Relaxed structures from a DFT study of an O vacancy near the interface of SiO2 on GaN(1-100)

They can include metastable forms and reference structures, such as a clean host or a free molecule. Learned potentials proposed many of the starting structures, and made any amorphous part.

A periodic cell (Ga80H4N80O69Si35, charge +1, net moment 1 μB), relaxed in HSE06:
268
Lattice="12.7344 0 0 0 10.3688 0 -0.7418 0.9081 25.2844" pbc="T T T"
N 10.918 4.839 0.316
Ga 10.92 2.783 0.539
Ga 1.422 2.813 0.649
N 4.578 4.861 0.633
N 1.475 10.049 0.611
N 10.868 9.95 0.571
N 7.715 4.647 0.668
N 1.414 4.77 0.655
Ga 10.922 8.032 0.681
Ga 1.426 8.075 0.663
Ga 7.714 8.063 0.674
Ga 4.597 2.902 0.797
Ga 4.555 8.082 0.812
N 4.622 10.037 0.814
Ga 7.73 2.733 0.923
N 7.702 10.029 0.881
Ga 12.536 0.29 1.479
N 12.509 2.243 1.535
Ga 9.33 5.408 1.516
Ga 12.515 5.453 1.46
N 12.519 7.408 1.539
Ga 2.981 5.494 1.608
Ga 6.17 5.452 1.649
N 9.35 7.359 1.57
Ga 2.999 0.31 1.695
Ga 9.353 0.268 1.686
N 9.427 2.217 1.678
N 2.982 2.257 1.67
N 2.935 7.437 1.698
N 6.168 7.397 1.681
Ga 6.148 0.297 1.826
N 6.121 2.235 1.82
N 12.512 4.817 3.322
N 12.533 10.001 3.343
Ga 12.521 2.852 3.399
N 2.981 4.827 3.436
N 9.363 4.811 3.377
Ga 12.53 8.037 3.418
Ga 2.974 2.872 3.5
Ga 9.386 2.855 3.498
N 6.165 4.825 3.482
Ga 2.958 8.048 3.521
Ga 6.166 8.024 3.524
Ga 9.356 8.007 3.451
N 2.977 10.005 3.496
N 9.367 9.966 3.481
Ga 6.159 2.875 3.602
N 6.159 9.974 3.594
Ga 1.362 5.447 4.341
Ga 10.954 5.444 4.334
Ga 1.362 0.269 4.367
Ga 7.783 0.252 4.439
Ga 10.972 0.251 4.367
N 1.359 2.226 4.365
N 4.547 2.222 4.447
N 7.794 2.213 4.424
N 10.972 2.209 4.387
Ga 7.781 5.443 4.38
Ga 4.559 5.458 4.406
N 1.352 7.402 4.394
N 4.554 7.405 4.425
N 7.78 7.39 4.398
N 10.959 7.396 4.364
Ga 4.553 0.267 4.46
Ga 1.375 2.847 6.218
Ga 10.957 2.843 6.23
N 1.375 4.804 6.184
N 4.572 4.806 6.234
N 7.78 4.799 6.214
N 10.953 4.802 6.178
Ga 1.379 8.029 6.249
Ga 10.967 8.023 6.227
N 1.379 9.986 6.2
N 10.966 9.978 6.201
Ga 7.785 2.843 6.263
Ga 4.565 2.852 6.274
Ga 4.561 8.029 6.273
Ga 7.774 8.023 6.252
N 4.56 9.98 6.267
N 7.777 9.976 6.255
N 2.962 2.204 7.145
Ga -0.205 5.434 7.149
Ga 2.964 5.438 7.143
Ga 6.181 5.434 7.147
Ga 9.374 5.429 7.149
N 9.38 7.382 7.142
N -0.202 2.202 7.152
N 6.18 2.204 7.152
N 9.376 2.203 7.171
N -0.19 7.387 7.192
N 2.962 7.392 7.193
N 6.167 7.386 7.157
Ga -0.193 10.613 7.155
Ga 2.961 10.616 7.163
Ga 6.168 10.614 7.158
Ga 9.38 10.614 7.151
Ga -0.203 2.835 8.991
Ga 2.977 2.835 8.981
Ga 6.184 2.838 8.991
Ga 9.367 2.833 9.023
N -0.204 4.793 8.99
N 2.97 4.794 8.972
N 6.187 4.792 8.979
N 9.375 4.784 8.986
Ga 6.16 8.014 9.005
Ga 9.389 8.015 8.982
N -0.185 9.965 8.982
N 2.972 9.969 8.986
N 6.164 9.966 8.974
N 9.375 9.973 8.976
Ga -0.163 8.014 9.057
Ga 2.972 8.022 9.061
N 1.387 2.176 9.879
N 4.587 2.183 9.872
N 7.762 2.205 9.941
Ga 1.387 5.446 9.921
Ga 4.579 5.433 9.88
Ga 7.785 5.401 9.926
N 7.783 7.356 9.85
N 10.969 7.361 9.943
Ga 1.397 10.576 9.942
Ga 4.569 10.589 9.908
Ga 7.759 10.618 9.869
Ga 10.967 10.606 9.908
N 10.957 2.199 9.95
Ga 10.945 5.406 9.96
N 4.567 7.386 9.978
N 1.417 7.393 10.077
Ga 7.792 8.022 11.641
Ga 4.585 2.833 11.683
Ga 1.402 2.853 11.671
N 1.382 4.818 11.732
N 4.588 4.791 11.682
N 4.553 9.948 11.724
N 10.973 9.945 11.718
N 7.746 9.967 11.664
Ga 7.742 2.822 11.807
Ga 10.972 2.836 11.801
N 7.801 4.764 11.774
N 10.921 4.785 11.818
Ga 10.976 7.995 11.767
N 1.409 9.924 11.763
Ga 4.596 8.012 11.854
Ga 1.432 8.003 12.02
N 2.984 2.214 12.546
N 9.362 2.134 12.643
N 6.274 7.318 12.61
N 9.34 7.41 12.642
Ga 9.348 10.569 12.586
N -0.137 2.133 12.667
N 6.134 2.12 12.733
Ga 3.011 5.401 12.662
Ga 6.174 5.357 12.661
Ga -0.181 10.534 12.699
Ga 6.16 10.53 12.659
Ga 2.987 10.6 12.728
Ga -0.195 5.347 12.767
Ga 9.338 5.429 12.807
N -0.224 7.304 12.891
N 3.124 7.356 13.121
H 9.368 2.405 13.627
Si 2.96 2.857 14.188
O 2.955 4.441 14.164
O 6.061 4.374 14.187
Si 9.243 8.167 14.249
O 6.109 9.524 14.18
O 9.202 9.76 14.182
H 2.915 10.251 14.209
Si 0.085 2.747 14.308
O -0.191 4.321 14.277
Si 6.397 7.957 14.253
O -0.212 9.589 14.261
Si 5.835 2.806 14.352
Si 12.17 8.051 14.492
O 9.261 5.032 14.588
O 1.572 2.328 14.834
O 4.343 2.34 14.836
O 5.242 7.063 14.945
Si 3.665 7.458 14.912
O 7.852 7.61 14.892
O 10.629 7.72 14.925
O 11.785 1.875 15.179
O 6.766 2.127 15.469
O 0.206 7.345 15.713
O 3.721 8.885 15.727
O 2.904 6.416 15.881
Si 9.211 4.676 16.151
O 10.152 3.396 16.409
Si 11.226 2.253 16.638
O 7.783 4.143 16.686
Si 7.181 2.677 16.935
O 9.6 5.834 17.214
Si 0.128 7.553 17.326
Si 3.914 9.136 17.332
O 10.598 0.944 17.355
O 8.071 1.469 17.515
Si 2.799 6.384 17.509
O 0.464 9.118 17.534
O -0.34 2.856 17.555
O 2.83 10.287 17.695
O 1.242 6.543 17.922
O 6.043 2.919 18.042
O 3.608 7.693 18.016
O 11.479 7.298 18.094
O 5.301 9.58 18.073
O 3.415 5.078 18.232
Si 9.355 1.105 18.38
Si 10.1 6.598 18.531
Si 1.443 9.978 18.466
O 0.727 0.932 18.985
Si 0.342 2.487 18.96
O 1.621 3.405 19.048
O 8.971 7.647 19.036
O 9.167 10.183 19.297
O 9.662 2.345 19.371
Si 3.03 4.015 19.403
Si 5.669 2.553 19.561
O 4.089 2.825 19.601
O 1.804 9.053 19.72
Si 5.625 9.837 19.664
O 6.001 1.019 19.899
O 10.388 5.697 19.869
Si 8.57 8.871 19.996
O 6.953 8.991 20.131
O 12.12 2.795 20.222
O 4.302 9.539 20.579
Si 10.607 2.456 20.693
O 6.46 3.434 20.688
O 2.925 4.697 20.859
O 3.269 7.223 20.906
Si 2.893 8.766 20.851
O 8.077 5.493 21.085
Si 9.675 5.231 21.238
O 5.355 5.737 21.226
O 9.989 3.689 21.535
Si 6.656 4.815 21.496
Si 3.766 5.863 21.546
O 9.334 8.716 21.471
O 11.983 8.709 22.032
O 2.026 9.077 22.179
Si 10.49 9.041 22.548
O 10.303 5.956 22.599
Si 0.587 9.188 22.878
O 6.75 4.709 23.122
O 3.401 5.818 23.135
O 10.478 10.535 23.129
O 0.285 10.768 23.174
O 2.62 0.902 23.825
O 8.201 11.079 23.805
O 8.225 6.68 23.937
O 5.42 11.11 23.875
Si 9.813 6.514 24.021
O 10.274 8.136 24.038
O 5.595 6.816 24.086
Si 9.735 1.102 24.211
Si 6.87 5.874 24.222
Si 1.085 1.266 24.253
O 10.095 2.656 24.305
O 0.747 2.823 24.346
O 0.553 8.352 24.256
Si 4.009 6.643 24.369
H 6.991 8.767 24.444
Si 6.848 1.212 24.526
Si 4.017 1.325 24.487
O 4.055 2.918 24.537
O 3.475 8.129 24.535
O 6.95 2.782 24.641
H 0.719 6.044 24.986

A periodic cell (Ga80H4N80O69Si35), relaxed in HSE06:
268
Lattice="12.7344 0 0 0 10.3688 0 -0.7418 0.9081 25.2844" pbc="T T T"
N 10.895 4.719 0.423
Ga 1.386 8.084 0.535
Ga 10.904 2.754 0.62
N 4.576 4.845 0.644
Ga 10.931 7.938 0.617
N 10.856 9.899 0.632
N 1.461 10.081 0.583
Ga 1.409 2.825 0.726
N 7.717 4.618 0.701
N 1.397 4.771 0.681
Ga 7.738 8.023 0.693
Ga 4.596 2.89 0.817
Ga 4.547 8.059 0.783
N 4.624 10.017 0.829
Ga 7.734 2.705 0.948
N 7.698 9.991 0.91
Ga 12.519 0.255 1.492
Ga 9.34 5.374 1.543
Ga 12.482 5.448 1.467
N 12.511 2.204 1.586
Ga 2.968 5.503 1.594
N 9.348 7.322 1.616
N 2.902 7.447 1.641
N 12.556 7.401 1.552
Ga 9.35 0.218 1.72
Ga 2.987 0.293 1.689
N 2.989 2.244 1.701
N 9.403 2.164 1.737
Ga 6.174 5.433 1.655
N 6.154 7.377 1.677
Ga 6.148 0.273 1.839
N 6.117 2.212 1.842
N 12.505 4.801 3.346
Ga 12.51 2.837 3.424
N 2.971 4.825 3.433
N 9.349 4.784 3.417
Ga 12.534 8.018 3.4
N 12.528 9.983 3.367
Ga 9.371 2.83 3.528
Ga 2.971 2.867 3.514
N 6.155 4.809 3.496
Ga 2.935 8.036 3.481
Ga 6.157 8.006 3.516
Ga 9.354 7.978 3.456
N 9.354 9.936 3.522
N 2.964 9.992 3.495
Ga 6.152 2.859 3.614
N 6.149 9.955 3.612
Ga 1.351 5.44 4.338
Ga 10.946 5.429 4.344
Ga 10.965 0.23 4.378
Ga 1.352 0.259 4.368
N 1.357 2.216 4.383
N 10.962 2.189 4.415
Ga 7.771 5.429 4.39
Ga 4.548 5.451 4.399
N 1.353 7.391 4.399
N 4.534 7.397 4.411
N 7.764 7.374 4.412
N 10.963 7.379 4.376
Ga 7.772 0.233 4.452
Ga 4.539 0.254 4.456
N 4.539 2.21 4.464
N 7.777 2.193 4.454
Ga 1.362 2.841 6.222
Ga 10.942 2.834 6.24
N 1.362 4.798 6.19
N 4.559 4.801 6.237
N 7.765 4.79 6.232
N 10.938 4.791 6.197
Ga 1.369 8.023 6.24
Ga 10.958 8.012 6.224
N 1.367 9.979 6.209
N 10.952 9.967 6.22
Ga 4.553 2.846 6.279
Ga 7.769 2.835 6.276
Ga 4.543 8.021 6.257
Ga 7.76 8.013 6.251
N 4.544 9.972 6.272
N 7.761 9.965 6.274
Ga 2.95 5.435 7.135
Ga 6.167 5.429 7.148
Ga 12.517 5.43 7.146
N 9.368 7.376 7.15
N 2.949 2.199 7.15
N 6.163 2.198 7.166
N 9.359 2.195 7.187
N 12.52 2.195 7.16
Ga 9.359 5.423 7.154
N -0.199 7.382 7.197
N 2.95 7.388 7.192
N 6.148 7.38 7.157
Ga -0.206 10.607 7.157
Ga 2.946 10.611 7.161
Ga 6.151 10.608 7.159
Ga 9.365 10.606 7.157
Ga -0.224 2.835 8.986
Ga 2.958 2.834 8.974
Ga 6.167 2.838 8.994
Ga 9.346 2.833 9.026
N -0.223 4.793 8.989
N 2.953 4.793 8.967
N 6.174 4.792 8.988
N 9.356 4.784 8.997
Ga 2.953 8.022 9.05
Ga 6.144 8.013 8.997
Ga 9.373 8.015 8.982
N -0.206 9.964 8.989
N 2.952 9.968 8.989
N 6.145 9.964 8.98
N 9.356 9.972 8.989
Ga -0.182 8.015 9.052
N 1.367 2.175 9.868
N 4.566 2.181 9.867
Ga 4.559 5.434 9.866
Ga 7.772 5.403 9.936
Ga 1.368 5.45 9.904
N 7.766 7.356 9.852
Ga 1.377 10.577 9.938
Ga 4.55 10.589 9.903
Ga 7.737 10.621 9.87
Ga 10.947 10.607 9.912
N 7.742 2.209 9.953
N 10.937 2.2 9.95
Ga 10.929 5.41 9.956
N 4.549 7.385 9.966
N 10.953 7.366 9.951
N 1.398 7.396 10.074
Ga 1.373 2.86 11.649
Ga 7.773 8.029 11.637
Ga 4.557 2.833 11.67
N 1.357 4.824 11.712
N 4.565 4.79 11.665
N 4.53 9.95 11.721
N 7.72 9.973 11.667
N 10.95 9.952 11.729
Ga 7.716 2.828 11.816
Ga 10.945 2.845 11.79
N 7.793 4.771 11.799
N 10.905 4.794 11.813
Ga 4.574 8.015 11.83
Ga 10.956 8.003 11.775
N 1.381 9.927 11.761
Ga 1.407 8.006 12.009
N 2.95 2.213 12.521
N -0.165 2.144 12.642
N 9.339 2.141 12.644
Ga 2.985 5.393 12.633
Ga 6.146 5.368 12.643
N 6.249 7.324 12.592
N 9.317 7.421 12.647
Ga 9.322 10.577 12.587
N 6.099 2.126 12.73
Ga -0.202 10.541 12.704
Ga 6.133 10.532 12.662
Ga 2.961 10.602 12.716
Ga -0.211 5.369 12.751
Ga 9.342 5.44 12.828
N -0.246 7.322 12.91
N 3.099 7.348 13.077
H 9.362 2.407 13.629
O 2.91 4.431 14.134
Si 2.907 2.849 14.162
O 5.99 4.395 14.168
Si 6.363 7.946 14.24
O 6.082 9.515 14.178
O 9.141 9.774 14.183
H 2.884 10.268 14.199
Si 0.051 2.775 14.269
Si 5.765 2.828 14.334
O -0.163 4.354 14.257
Si 9.204 8.182 14.25
O -0.229 9.607 14.277
Si 12.138 8.071 14.52
O 9.468 5.064 14.617
O 1.521 2.31 14.803
O 4.283 2.335 14.816
Si 3.629 7.435 14.848
O 5.207 7.034 14.91
O 7.819 7.592 14.879
O 10.591 7.764 14.934
O 11.678 1.976 15.118
O 6.676 2.188 15.473
O 3.692 8.86 15.648
O 2.826 6.407 15.793
O 0.124 7.36 15.768
Si 9.339 4.756 16.192
O 7.861 4.218 16.521
O 10.349 3.574 16.639
Si 11.338 2.33 16.652
Si 7.217 2.8 16.864
O 8.201 1.625 17.281
O 9.581 5.906 17.305
Si 3.919 9.071 17.255
O 10.716 1.032 17.369
O -0.044 2.727 17.424
Si 2.774 6.344 17.422
Si 0.079 7.539 17.39
O 0.374 9.115 17.601
O 2.81 10.191 17.615
O 1.248 6.548 17.905
O 3.674 7.6 17.913
O 5.304 9.555 17.956
O 6.195 3.086 18.068
O 3.335 4.983 18.079
Si 9.327 0.993 18.187
O 11.503 7.213 18.254
O 8.954 9.848 18.501
Si 1.475 9.892 18.471
Si 10.136 6.481 18.708
Si 0.42 2.403 18.935
O 0.915 0.885 19.07
O 1.573 3.432 19.275
O 9.018 7.458 19.342
Si 3.041 4.021 19.359
O 9.455 1.876 19.529
Si 5.687 2.586 19.512
O 4.094 2.81 19.457
Si 5.646 9.86 19.536
O 1.9 8.876 19.63
O 6.053 1.039 19.706
Si 8.569 8.935 19.771
O 10.452 5.454 19.949
O 11.965 2.599 19.983
O 6.957 9.011 20.009
O 4.322 9.637 20.461
Si 10.601 2.082 20.668
O 3.101 4.818 20.748
O 6.349 3.377 20.767
Si 2.95 8.843 20.84
O 3.42 7.351 21.109
O 9.443 9.433 21.053
O 8.186 5.207 21.173
O 5.507 5.803 21.216
Si 9.783 4.938 21.347
O 10.081 3.356 21.544
Si 6.691 4.744 21.557
Si 3.92 5.92 21.552
O 12.063 9.31 21.611
Si 10.716 10.261 21.67
O 2.044 9.359 22.06
O 10.345 5.681 22.721
Si 0.557 9.496 22.692
O 3.531 5.732 23.127
O 0.313 11.074 23.068
O 6.678 4.676 23.182
O 10.54 10.548 23.255
O 8.213 11.051 23.838
O 2.63 0.931 23.864
O 8.274 6.59 23.933
O 5.429 11.082 23.896
O 0.503 8.608 24.041
Si 9.88 6.444 24.087
O 5.635 6.833 24.148
Si 9.738 1.077 24.292
Si 1.11 1.38 24.267
Si 6.898 5.856 24.254
O 10.437 7.911 24.34
O 10.066 2.639 24.394
O 0.835 2.943 24.392
Si 4.045 6.608 24.373
Si 4.038 1.319 24.513
O 3.455 8.078 24.51
H 7.049 8.74 24.463
Si 6.861 1.175 24.554
O 4.097 2.909 24.564
O 6.958 2.744 24.674
H 0.69 5.975 24.988
